Relaxed structures from a DFT study of an N dangling bond (backed by three Ga) near the interface of SiO2 on the polar faces of GaN

They can include metastable forms and reference structures, such as a clean host or a free molecule. Learned potentials proposed many of the starting structures, and made any amorphous part.

A reaction's end (Ga79H7N75O73Si33, net moment 1 μB), relaxed in r2SCAN:
267
Lattice="11.4786 0 0 -0.4415 11.4701 0 0.483 -0.349 25.1699" pbc="T T T"
N 2.299 8.859 0.435
N 8.455 7.213 0.51
N 4.589 11.124 0.604
N 9.376 4.192 0.699
N 6.245 4.891 0.745
N 3.218 5.744 0.717
N 0.113 6.492 0.716
N 5.407 8.021 0.687
N 1.884 0.472 0.846
N 1.005 3.479 0.848
N 10.705 9.574 0.825
N 7.717 10.365 0.843
N 10.309 1.198 0.906
N 7.192 1.935 0.897
N 4.105 2.733 0.966
Ga 4.068 9.358 1.218
Ga 8.01 5.442 1.268
Ga 1.876 7.073 1.265
Ga 10.249 7.746 1.255
Ga 7.194 8.558 1.326
Ga 1.025 10.1 1.318
Ga 6.753 0.123 1.387
Ga 3.713 0.893 1.351
Ga 8.972 2.441 1.437
Ga 2.758 4.006 1.437
Ga 11.117 4.75 1.361
Ga 4.993 6.212 1.372
Ga 0.559 1.714 1.501
Ga 5.875 3.196 1.525
Ga 9.45 10.899 1.495
N 1.893 7.054 3.249
N 10.245 7.783 3.244
N 4.086 9.325 3.22
N 6.747 0.128 3.346
N 3.673 0.898 3.331
N 11.141 4.731 3.319
N 8.054 5.503 3.257
N 4.981 6.264 3.313
N 7.184 8.544 3.279
N 1.016 10.078 3.28
N 0.578 1.685 3.421
N 8.946 2.445 3.389
N 5.863 3.199 3.439
N 2.76 3.985 3.369
N 9.412 10.853 3.418
Ga 3.21 5.778 3.948
Ga 0.114 6.53 3.904
Ga 8.501 7.268 3.938
Ga 5.408 8.057 3.923
Ga 2.343 8.823 3.93
Ga 10.737 9.548 3.947
Ga 1.907 0.384 3.966
Ga 10.283 1.177 4.026
Ga 7.185 1.907 4.011
Ga 4.078 2.687 4.003
Ga 0.994 3.482 3.998
Ga 9.37 4.248 3.964
Ga 6.31 5.005 3.982
Ga 7.63 10.322 3.972
Ga 4.538 11.087 3.961
N 1.891 0.384 5.921
N 7.17 1.918 5.947
N 0.993 3.465 5.93
N 9.367 4.248 5.916
N 6.3 5.005 5.929
N 3.224 5.766 5.895
N 0.122 6.525 5.878
N 8.501 7.28 5.901
N 5.421 8.053 5.896
N 2.346 8.832 5.893
N 10.744 9.56 5.901
N 7.631 10.326 5.928
N 4.541 11.093 5.925
N 10.282 1.166 5.972
N 4.073 2.696 5.954
Ga 8.935 2.455 6.541
Ga 11.144 4.734 6.533
Ga 1.902 7.041 6.505
Ga 10.266 7.793 6.538
Ga 9.411 10.821 6.548
Ga 6.751 0.131 6.571
Ga 3.647 0.895 6.558
Ga 0.591 1.675 6.568
Ga 5.854 3.219 6.558
Ga 2.746 3.997 6.558
Ga 8.05 5.512 6.594
Ga 4.98 6.275 6.573
Ga 7.183 8.549 6.572
Ga 4.108 9.313 6.574
Ga 1.012 10.083 6.577
N 1.927 7.044 8.434
N 6.762 0.136 8.529
N 3.641 0.899 8.511
N 0.604 1.667 8.526
N 8.918 2.452 8.469
N 5.842 3.226 8.506
N 2.716 4.009 8.499
N 11.138 4.714 8.477
N 4.986 6.271 8.538
N 10.26 7.796 8.493
N 7.195 8.555 8.538
N 4.125 9.313 8.549
N 9.432 10.809 8.499
N 8.03 5.507 8.559
N 1.014 10.09 8.555
Ga 10.266 1.171 9.02
Ga 0.157 6.519 9.002
Ga 7.162 1.946 9.135
Ga 4.047 2.727 9.067
Ga 9.37 4.218 9.133
Ga 2.333 8.793 9.146
Ga 4.543 11.129 9.13
Ga 1.905 0.395 9.232
Ga 0.974 3.458 9.189
Ga 6.261 4.982 9.242
Ga 3.212 5.771 9.181
Ga 8.509 7.282 9.202
Ga 5.458 8.025 9.21
Ga 10.745 9.541 9.21
Ga 7.671 10.339 9.172
N 10.23 1.182 10.898
N 0.224 6.52 10.868
N 3.985 2.758 10.952
N 7.123 1.954 11.085
N 9.354 4.204 11.072
N 3.224 5.764 11.105
N 2.371 8.797 11.095
N 7.739 10.365 11.12
N 4.533 11.149 11.115
N 0.899 3.429 11.213
N 8.508 7.268 11.18
N 5.484 8.049 11.232
N 1.927 0.405 11.289
N 6.214 4.954 11.255
N 10.79 9.485 11.252
Ga 4.126 9.339 11.488
Ga 11.104 4.841 11.607
Ga 6.798 0.158 11.706
Ga 3.746 1.046 11.745
Ga 0.432 1.572 11.71
Ga 8.92 2.414 11.671
Ga 5.718 3.118 11.729
Ga 10.348 7.593 11.673
Ga 9.536 10.906 11.684
Ga 2.717 3.998 11.798
Ga 8.015 5.447 11.772
Ga 1.892 6.997 11.79
Ga 7.27 8.616 11.893
Ga 1.094 10.033 11.922
Ga 4.912 6.265 11.961
O 10.631 6.041 13.058
O 10.962 0.327 13.191
O 4.883 2.043 13.21
H 2.73 3.939 13.322
H 1.678 6.933 13.299
O 6.649 -0.161 13.448
O 8.938 1.99 13.435
O 8.18 5.308 13.563
O 7.407 8.937 13.687
O 1.471 9.772 13.668
O 4.805 6.37 13.788
Si 9.603 5.58 14.245
Si 9.825 0.929 14.258
Si 7.077 10.357 14.408
Si 4.963 2.426 14.813
O 8.503 11.119 14.753
O 6.063 3.639 14.871
O 3.175 8.083 14.904
Si 2.393 9.499 14.946
O 10.136 4.248 14.963
O 3.551 10.649 14.96
Si 3.939 6.673 15.119
O 3.514 2.914 15.336
O 2.821 5.49 15.324
O 9.629 6.83 15.275
O 10.585 1.681 15.472
O 5.439 1.203 15.746
O 0.982 3.506 15.677
O 6.106 10.24 15.716
Si 10.895 3.208 15.935
Si 2.495 4.025 15.93
O 7.378 5.841 16.033
Si 4.743 11.083 15.98
Si 6.783 4.313 16.162
O 1.544 9.566 16.308
Si 8.526 6.947 16.439
O 4.794 6.788 16.533
O 7.908 3.291 16.702
O 8.192 8.525 16.655
O 10.505 9.877 16.855
O 5.627 4.442 17.298
O 10.355 3.356 17.474
O 2.623 4.109 17.517
Si 0.498 9.593 17.511
Si 9.025 9.653 17.487
O 4.234 10.805 17.489
O 8.113 10.977 17.679
Si 5.275 5.936 17.851
O 9.124 6.474 17.867
Si 8.824 3.205 18.048
O 0.522 8.167 18.303
O 0.916 10.795 18.536
O 6.606 6.435 18.683
O 8.579 1.821 18.828
Si 2.749 4.867 18.919
O 4.065 5.822 18.911
Si 4.879 -0.177 19.02
Si 8.012 0.319 18.991
O 9.378 9.197 19.009
O 6.422 0.278 19.143
O 8.352 4.365 19.087
Si 8.139 5.975 19.059
O 1.46 5.803 19.203
O 3.99 1.159 19.276
Si 0.993 7.302 19.594
O 2.909 3.66 19.962
O 4.03 10.049 20.005
Si 1.197 -0.136 20.064
O 2.27 8.051 20.241
O 1.645 1.405 20.283
Si 3.127 2.1 20.287
O 8.15 11.079 20.337
Si 9.433 10.104 20.36
O 8.602 6.625 20.456
O 10.697 11.102 20.486
H 10.908 3.756 20.728
O 11.235 7.137 20.651
Si 2.875 9.38 20.941
O 1.688 10.472 21.06
Si 9.773 7.365 21.298
O 9.481 8.951 21.478
O 3.962 2.19 21.665
O 5.349 0.035 22.331
O 3.251 8.934 22.466
Si 4.834 1.474 22.802
O 9.664 6.753 22.822
O 5.734 8.96 23.405
O 4.92 4.468 23.506
O 11.064 4.59 23.541
O 1.125 7.649 23.503
O 6.051 2.236 23.569
O 9.778 2.229 23.614
O 8.364 4.415 23.629
O 2.327 5.043 23.558
O 1.12 1.191 23.726
O 6.975 6.563 23.653
O 7.789 -0.245 23.8
O 4.277 6.91 23.798
O 8.322 8.637 23.829
Si 2.292 8.704 23.775
Ga 5.601 10.7 23.779
O 9.913 10.653 23.823
O 3.7 1.035 23.947
Ga 0.762 5.902 23.924
Si 8.53 7.051 23.939
O 1.642 10.202 23.87
Si 9.791 3.768 24.044
Ga 6.605 4.004 23.964
Ga 10.856 0.894 24.101
Si 3.776 5.383 24.089
Si 5.736 7.559 24.086
Si 8.446 10.171 24.241
Si 2.311 0.281 24.255
H 7.646 1.554 25.041
H 1.498 3.076 24.994
H 11.133 9.345 24.978
H 4.667 2.408 25.12

A reaction's end (Ga79H5N75O73Si33, net moment 1 μB), relaxed in r2SCAN:
265
Lattice="11.4786 0 0 -0.4415 11.4701 0 0.483 -0.349 25.1699" pbc="T T T"
N 2.297 8.857 0.433
N 8.454 7.214 0.507
N 4.59 11.122 0.604
N 9.367 4.192 0.695
N 6.241 4.89 0.741
N 3.219 5.744 0.706
N 0.111 6.494 0.708
N 5.407 8.022 0.684
N 10.704 9.575 0.825
N 7.715 10.364 0.842
N 1.888 0.466 0.852
N 10.303 1.193 0.908
N 7.194 1.933 0.897
N 4.112 2.726 0.96
N 0.997 3.481 1.052
Ga 10.247 7.748 1.25
Ga 4.067 9.356 1.216
Ga 8.004 5.444 1.264
Ga 1.874 7.069 1.259
Ga 7.192 8.558 1.324
Ga 1.025 10.094 1.318
Ga 6.753 0.121 1.385
Ga 3.715 0.889 1.353
Ga 8.972 2.441 1.438
Ga 2.784 4.009 1.427
Ga 11.094 4.765 1.351
Ga 4.993 6.215 1.367
Ga 0.552 1.682 1.507
Ga 5.88 3.195 1.523
Ga 9.445 10.895 1.496
N 1.892 7.051 3.244
N 10.244 7.782 3.241
N 4.085 9.322 3.218
N 6.746 0.125 3.346
N 3.673 0.894 3.333
N 11.134 4.734 3.324
N 8.051 5.501 3.254
N 4.98 6.262 3.309
N 7.183 8.541 3.277
N 1.016 10.072 3.28
N 0.574 1.669 3.435
N 8.945 2.442 3.39
N 5.864 3.196 3.437
N 2.77 3.983 3.373
N 9.41 10.848 3.419
Ga 3.211 5.779 3.947
Ga 0.114 6.532 3.903
Ga 8.501 7.266 3.935
Ga 5.408 8.055 3.921
Ga 2.343 8.819 3.929
Ga 10.736 9.545 3.947
Ga 1.909 0.375 3.971
Ga 10.277 1.171 4.031
Ga 7.184 1.904 4.011
Ga 4.082 2.68 4.005
Ga 0.994 3.477 3.985
Ga 9.363 4.245 3.965
Ga 6.308 5.003 3.979
Ga 7.628 10.318 3.972
Ga 4.539 11.082 3.961
N 1.891 0.379 5.924
N 7.168 1.915 5.947
N 0.992 3.462 5.922
N 9.365 4.245 5.916
N 6.299 5.003 5.927
N 3.224 5.764 5.894
N 0.122 6.523 5.876
N 8.5 7.277 5.899
N 5.42 8.05 5.894
N 2.346 8.828 5.892
N 10.743 9.557 5.901
N 7.63 10.322 5.928
N 4.541 11.089 5.925
N 10.279 1.162 5.976
N 4.073 2.692 5.954
Ga 8.933 2.452 6.542
Ga 11.144 4.731 6.529
Ga 1.902 7.038 6.505
Ga 10.265 7.79 6.537
Ga 9.409 10.817 6.549
Ga 6.75 0.127 6.571
Ga 3.648 0.891 6.559
Ga 0.59 1.673 6.565
Ga 5.853 3.216 6.558
Ga 2.744 3.994 6.554
Ga 8.048 5.51 6.593
Ga 4.979 6.272 6.572
Ga 7.182 8.546 6.571
Ga 4.108 9.31 6.573
Ga 1.011 10.078 6.577
N 1.926 7.041 8.433
N 6.761 0.133 8.529
N 3.64 0.896 8.511
N 0.604 1.664 8.523
N 8.917 2.449 8.469
N 5.841 3.224 8.505
N 2.715 4.006 8.497
N 11.138 4.71 8.474
N 4.985 6.268 8.537
N 10.259 7.793 8.492
N 7.194 8.552 8.537
N 4.124 9.31 8.548
N 9.431 10.805 8.499
N 8.029 5.504 8.557
N 1.013 10.086 8.555
Ga 10.265 1.168 9.018
Ga 0.156 6.516 9
Ga 7.16 1.943 9.136
Ga 4.046 2.724 9.066
Ga 9.37 4.216 9.131
Ga 2.332 8.79 9.145
Ga 4.542 11.126 9.13
Ga 1.904 0.392 9.23
Ga 0.973 3.455 9.187
Ga 6.261 4.98 9.241
Ga 3.211 5.768 9.179
Ga 8.508 7.279 9.201
Ga 5.457 8.022 9.209
Ga 10.744 9.537 9.21
Ga 7.67 10.335 9.172
N 10.23 1.179 10.896
N 0.223 6.517 10.866
N 3.984 2.756 10.951
N 7.122 1.952 11.084
N 9.354 4.201 11.07
N 3.224 5.761 11.103
N 2.371 8.794 11.095
N 7.738 10.362 11.12
N 4.532 11.146 11.115
N 0.898 3.426 11.211
N 8.507 7.265 11.179
N 5.483 8.047 11.231
N 1.926 0.402 11.288
N 6.213 4.951 11.254
N 10.789 9.482 11.252
Ga 4.125 9.336 11.488
Ga 11.104 4.838 11.605
Ga 6.797 0.155 11.706
Ga 3.745 1.044 11.744
Ga 0.431 1.569 11.709
Ga 8.919 2.412 11.67
Ga 5.717 3.115 11.729
Ga 10.348 7.59 11.672
Ga 9.536 10.903 11.683
Ga 2.715 3.995 11.796
Ga 8.014 5.445 11.771
Ga 1.891 6.994 11.789
Ga 7.269 8.613 11.893
Ga 1.093 10.03 11.92
Ga 4.912 6.262 11.96
O 10.631 6.039 13.055
O 10.962 0.325 13.189
O 4.882 2.04 13.209
H 2.727 3.937 13.321
H 1.676 6.93 13.297
O 6.649 -0.162 13.448
O 8.938 1.988 13.434
O 8.18 5.304 13.561
O 7.405 8.935 13.687
O 1.471 9.772 13.666
O 4.806 6.366 13.786
Si 9.603 5.577 14.242
Si 9.826 0.927 14.257
Si 7.076 10.355 14.408
Si 4.963 2.425 14.812
O 8.503 11.117 14.752
O 6.064 3.638 14.867
O 3.177 8.083 14.897
Si 2.394 9.498 14.944
O 10.138 4.247 14.962
O 3.551 10.649 14.959
Si 3.939 6.673 15.116
O 3.514 2.915 15.335
O 2.821 5.49 15.322
O 9.629 6.83 15.27
O 10.585 1.679 15.47
O 5.439 1.202 15.746
O 0.983 3.505 15.676
O 6.105 10.239 15.716
Si 10.896 3.206 15.934
Si 2.495 4.025 15.929
O 7.376 5.843 16.028
Si 4.742 11.082 15.979
Si 6.782 4.315 16.158
O 1.545 9.561 16.305
Si 8.525 6.948 16.434
O 4.794 6.789 16.53
O 8.193 8.527 16.649
O 7.908 3.295 16.699
O 10.508 9.876 16.852
O 5.626 4.443 17.294
O 10.355 3.354 17.472
O 2.623 4.11 17.516
Si 0.5 9.592 17.509
Si 9.027 9.654 17.483
O 4.231 10.805 17.488
O 8.115 10.979 17.674
Si 5.275 5.937 17.848
O 9.124 6.475 17.861
Si 8.823 3.206 18.044
O 0.524 8.167 18.302
O 0.919 10.795 18.531
O 6.607 6.434 18.678
O 8.576 1.823 18.824
Si 2.751 4.868 18.918
O 4.066 5.823 18.908
Si 4.878 -0.177 19.019
Si 8.012 0.319 18.986
O 9.377 9.197 19.005
O 6.422 0.276 19.137
O 8.359 4.367 19.086
Si 8.141 5.976 19.055
O 1.462 5.803 19.203
O 3.992 1.16 19.278
Si 0.994 7.302 19.594
O 2.914 3.661 19.96
O 4.029 10.049 20.004
Si 1.198 -0.135 20.059
O 2.27 8.051 20.242
O 1.643 1.407 20.277
Si 3.126 2.101 20.287
O 8.15 11.081 20.333
Si 9.434 10.107 20.355
O 8.602 6.629 20.45
O 10.697 11.104 20.477
O 11.235 7.137 20.649
Si 2.873 9.381 20.941
O 1.685 10.474 21.057
Si 9.772 7.369 21.294
O 9.483 8.955 21.474
O 3.955 2.187 21.669
O 5.357 0.037 22.322
O 3.246 8.939 22.468
Si 4.833 1.471 22.801
O 9.66 6.757 22.816
O 5.737 8.963 23.402
O 4.922 4.473 23.494
O 11.048 4.603 23.532
O 2.33 5.058 23.537
O 1.117 7.652 23.505
O 6.045 2.234 23.572
O 9.772 2.228 23.614
O 8.358 4.413 23.623
O 6.977 6.567 23.65
O 7.788 -0.241 23.802
O 1.123 1.205 23.75
O 4.28 6.913 23.794
O 8.325 8.642 23.826
Si 2.283 8.708 23.774
Ga 5.601 10.702 23.775
O 9.914 10.661 23.823
O 3.708 1.018 23.949
Ga 0.764 5.894 23.915
Si 8.53 7.056 23.935
O 1.635 10.206 23.874
Si 9.787 3.769 24.037
Ga 6.602 4.002 23.959
Ga 10.86 0.904 24.103
Si 3.777 5.385 24.075
Si 5.737 7.562 24.082
Si 8.448 10.177 24.24
Si 2.311 0.286 24.261
H 7.649 1.551 25.04
H 11.133 9.349 24.978
H 4.678 2.396 25.114

A reaction's end (Ga79H7N75O73Si33, net moment 1 μB), relaxed in HSE06:
267
Lattice="11.4786 0 0 -0.4415 11.4701 0 0.483 -0.349 25.1699" pbc="T T T"
N 2.308 8.862 0.448
N 8.461 7.222 0.514
N 4.596 11.129 0.619
N 9.374 4.2 0.71
N 3.228 5.749 0.716
N 0.121 6.5 0.724
N 5.415 8.028 0.699
N 6.247 4.895 0.752
N 10.713 9.582 0.835
N 1.898 0.47 0.862
N 10.308 1.2 0.919
N 7.201 1.939 0.911
N 7.72 10.367 0.858
N 4.12 2.729 0.969
N 1.004 3.488 1.068
Ga 4.075 9.363 1.227
Ga 8.009 5.452 1.269
Ga 1.884 7.075 1.27
Ga 10.256 7.755 1.258
Ga 7.201 8.562 1.332
Ga 1.034 10.098 1.324
Ga 6.76 0.127 1.397
Ga 3.723 0.895 1.367
Ga 8.979 2.447 1.448
Ga 2.798 4.015 1.437
Ga 11.097 4.776 1.365
Ga 5.001 6.22 1.375
Ga 0.558 1.682 1.514
Ga 5.886 3.2 1.532
Ga 9.453 10.901 1.502
N 10.251 7.788 3.247
N 4.092 9.328 3.227
N 3.679 0.9 3.343
N 11.139 4.74 3.332
N 8.057 5.508 3.259
N 4.986 6.268 3.315
N 1.899 7.056 3.253
N 7.19 8.546 3.284
N 1.023 10.078 3.286
N 6.752 0.131 3.355
N 0.58 1.675 3.439
N 8.951 2.449 3.398
N 5.87 3.202 3.444
N 2.777 3.99 3.379
N 9.416 10.854 3.424
Ga 0.121 6.538 3.908
Ga 8.507 7.272 3.939
Ga 5.414 8.06 3.926
Ga 2.349 8.825 3.934
Ga 1.914 0.381 3.975
Ga 10.283 1.177 4.034
Ga 7.19 1.91 4.015
Ga 4.088 2.687 4.01
Ga 1 3.482 3.988
Ga 9.369 4.252 3.97
Ga 6.314 5.009 3.983
Ga 3.217 5.784 3.953
Ga 10.742 9.551 3.95
Ga 7.635 10.324 3.976
Ga 4.545 11.088 3.966
N 1.896 0.384 5.926
N 7.173 1.921 5.949
N 0.997 3.468 5.923
N 9.369 4.251 5.918
N 6.304 5.009 5.929
N 3.228 5.77 5.897
N 0.127 6.529 5.879
N 8.505 7.282 5.902
N 5.425 8.055 5.898
N 2.351 8.833 5.895
N 10.747 9.562 5.902
N 7.635 10.327 5.93
N 4.545 11.094 5.929
N 10.284 1.168 5.978
N 4.078 2.698 5.957
Ga 8.938 2.458 6.54
Ga 11.148 4.736 6.527
Ga 1.906 7.043 6.505
Ga 10.27 7.796 6.537
Ga 9.414 10.822 6.547
Ga 6.756 0.133 6.569
Ga 3.652 0.897 6.558
Ga 0.595 1.678 6.564
Ga 5.858 3.223 6.557
Ga 2.749 3.999 6.554
Ga 8.052 5.515 6.592
Ga 4.984 6.277 6.572
Ga 7.187 8.551 6.57
Ga 4.112 9.315 6.574
Ga 1.015 10.084 6.576
N 1.927 7.046 8.432
N 6.764 0.139 8.524
N 3.643 0.902 8.508
N 0.607 1.669 8.52
N 8.921 2.455 8.465
N 5.844 3.23 8.502
N 2.717 4.011 8.494
N 11.14 4.716 8.471
N 4.988 6.273 8.534
N 10.262 7.799 8.491
N 7.197 8.557 8.534
N 4.127 9.315 8.549
N 9.434 10.81 8.496
N 8.031 5.511 8.555
N 1.015 10.092 8.55
Ga 10.269 1.173 9.009
Ga 0.158 6.52 8.997
Ga 7.164 1.949 9.127
Ga 4.049 2.73 9.058
Ga 9.372 4.222 9.125
Ga 2.332 8.796 9.139
Ga 4.546 11.133 9.122
Ga 1.907 0.396 9.224
Ga 0.975 3.461 9.181
Ga 6.264 4.986 9.238
Ga 3.214 5.773 9.173
Ga 8.511 7.285 9.196
Ga 5.461 8.025 9.203
Ga 10.748 9.543 9.205
Ga 7.673 10.341 9.164
N 10.233 1.185 10.885
N 3.986 2.76 10.942
N 0.22 6.521 10.862
N 7.123 1.958 11.074
N 9.355 4.207 11.062
N 3.225 5.767 11.096
N 2.372 8.802 11.086
N 7.741 10.37 11.111
N 4.533 11.151 11.104
N 0.895 3.431 11.202
N 6.215 4.957 11.25
N 8.507 7.272 11.173
N 5.483 8.053 11.222
N 10.79 9.487 11.244
N 1.929 0.407 11.279
Ga 4.127 9.341 11.464
Ga 11.101 4.844 11.597
Ga 6.799 0.161 11.692
Ga 3.746 1.049 11.727
Ga 0.434 1.575 11.691
Ga 8.921 2.416 11.654
Ga 5.717 3.12 11.717
Ga 10.347 7.597 11.662
Ga 9.539 10.909 11.669
Ga 2.714 3.999 11.781
Ga 8.018 5.45 11.765
Ga 1.892 7.001 11.775
Ga 7.269 8.623 11.88
Ga 1.095 10.035 11.916
Ga 4.911 6.268 11.954
O 10.624 6.044 13.049
O 10.96 0.334 13.171
O 4.874 2.056 13.2
H 2.721 3.931 13.311
H 1.669 6.938 13.288
O 6.647 -0.149 13.433
O 8.95 1.997 13.416
O 8.186 5.305 13.554
O 7.396 8.955 13.67
O 1.48 9.77 13.66
O 4.785 6.381 13.779
Si 9.828 0.934 14.238
Si 9.604 5.578 14.238
Si 7.073 10.372 14.39
O 8.501 11.129 14.727
Si 4.948 2.424 14.805
O 6.049 3.632 14.88
O 3.149 8.067 14.918
Si 2.382 9.487 14.948
O 10.144 4.252 14.958
O 3.549 10.624 14.971
Si 3.923 6.664 15.115
O 3.499 2.911 15.327
O 2.811 5.477 15.309
O 9.616 6.821 15.274
O 10.585 1.682 15.452
O 5.412 1.196 15.733
O 0.975 3.499 15.686
O 6.11 10.255 15.701
Si 10.887 3.203 15.929
Si 2.485 4.02 15.926
O 7.367 5.831 16.031
Si 4.739 11.077 15.976
Si 6.772 4.306 16.166
O 1.524 9.56 16.301
Si 8.515 6.932 16.438
O 4.779 6.766 16.529
O 7.9 3.288 16.7
O 8.186 8.508 16.664
O 10.496 9.852 16.857
O 5.624 4.434 17.305
O 10.34 3.341 17.464
O 2.62 4.117 17.509
Si 0.489 9.577 17.509
Si 9.02 9.636 17.491
O 4.248 10.799 17.49
O 8.112 10.96 17.682
Si 5.268 5.926 17.85
O 9.111 6.453 17.862
Si 8.813 3.195 18.043
O 0.53 8.154 18.302
O 0.901 10.782 18.528
O 6.598 6.425 18.68
O 8.561 1.811 18.815
Si 2.749 4.857 18.918
O 4.063 5.81 18.913
Si 4.885 -0.195 19.023
Si 8.013 0.306 18.99
O 9.378 9.191 19.012
O 8.342 4.352 19.084
Si 8.129 5.96 19.055
O 6.427 0.249 19.155
O 1.46 5.788 19.212
O 4.004 1.143 19.282
Si 0.99 7.288 19.595
O 2.908 3.639 19.945
O 4.027 10.032 20.004
Si 1.198 -0.153 20.056
O 2.268 8.031 20.243
O 1.658 1.383 20.275
Si 3.135 2.084 20.282
O 8.162 11.082 20.335
O 8.599 6.614 20.446
Si 9.436 10.1 20.357
O 10.703 11.09 20.486
H 11.075 3.242 20.55
O 11.227 7.131 20.645
H 10.384 3.199 20.824
Si 2.871 9.361 20.938
O 1.684 10.448 21.045
Si 9.764 7.36 21.288
O 9.475 8.945 21.47
O 3.962 2.185 21.663
O 5.362 0.05 22.348
O 3.244 8.924 22.463
Si 4.832 1.483 22.808
O 9.646 6.762 22.813
O 5.734 8.973 23.426
O 4.939 4.507 23.495
O 1.131 7.658 23.531
O 9.788 2.245 23.632
O 6.035 2.257 23.577
O 8.365 4.421 23.645
O 11.05 4.625 23.561
O 2.345 5.068 23.551
O 6.979 6.58 23.665
O 7.792 -0.235 23.83
O 1.127 1.195 23.77
O 4.282 6.932 23.819
Si 2.302 8.707 23.785
O 8.326 8.65 23.84
Ga 5.608 10.712 23.793
O 9.912 10.668 23.847
Ga 0.781 5.901 23.932
Si 8.532 7.065 23.942
O 1.671 10.211 23.884
O 3.708 1.04 23.957
Ga 6.607 4.014 23.967
Ga 10.863 0.909 24.113
Si 9.795 3.783 24.056
Si 3.789 5.4 24.087
Si 5.743 7.572 24.1
Si 2.323 0.29 24.274
Si 8.45 10.181 24.26
H 11.14 9.357 24.99
H 7.658 1.554 25.057
H 4.685 2.391 25.125
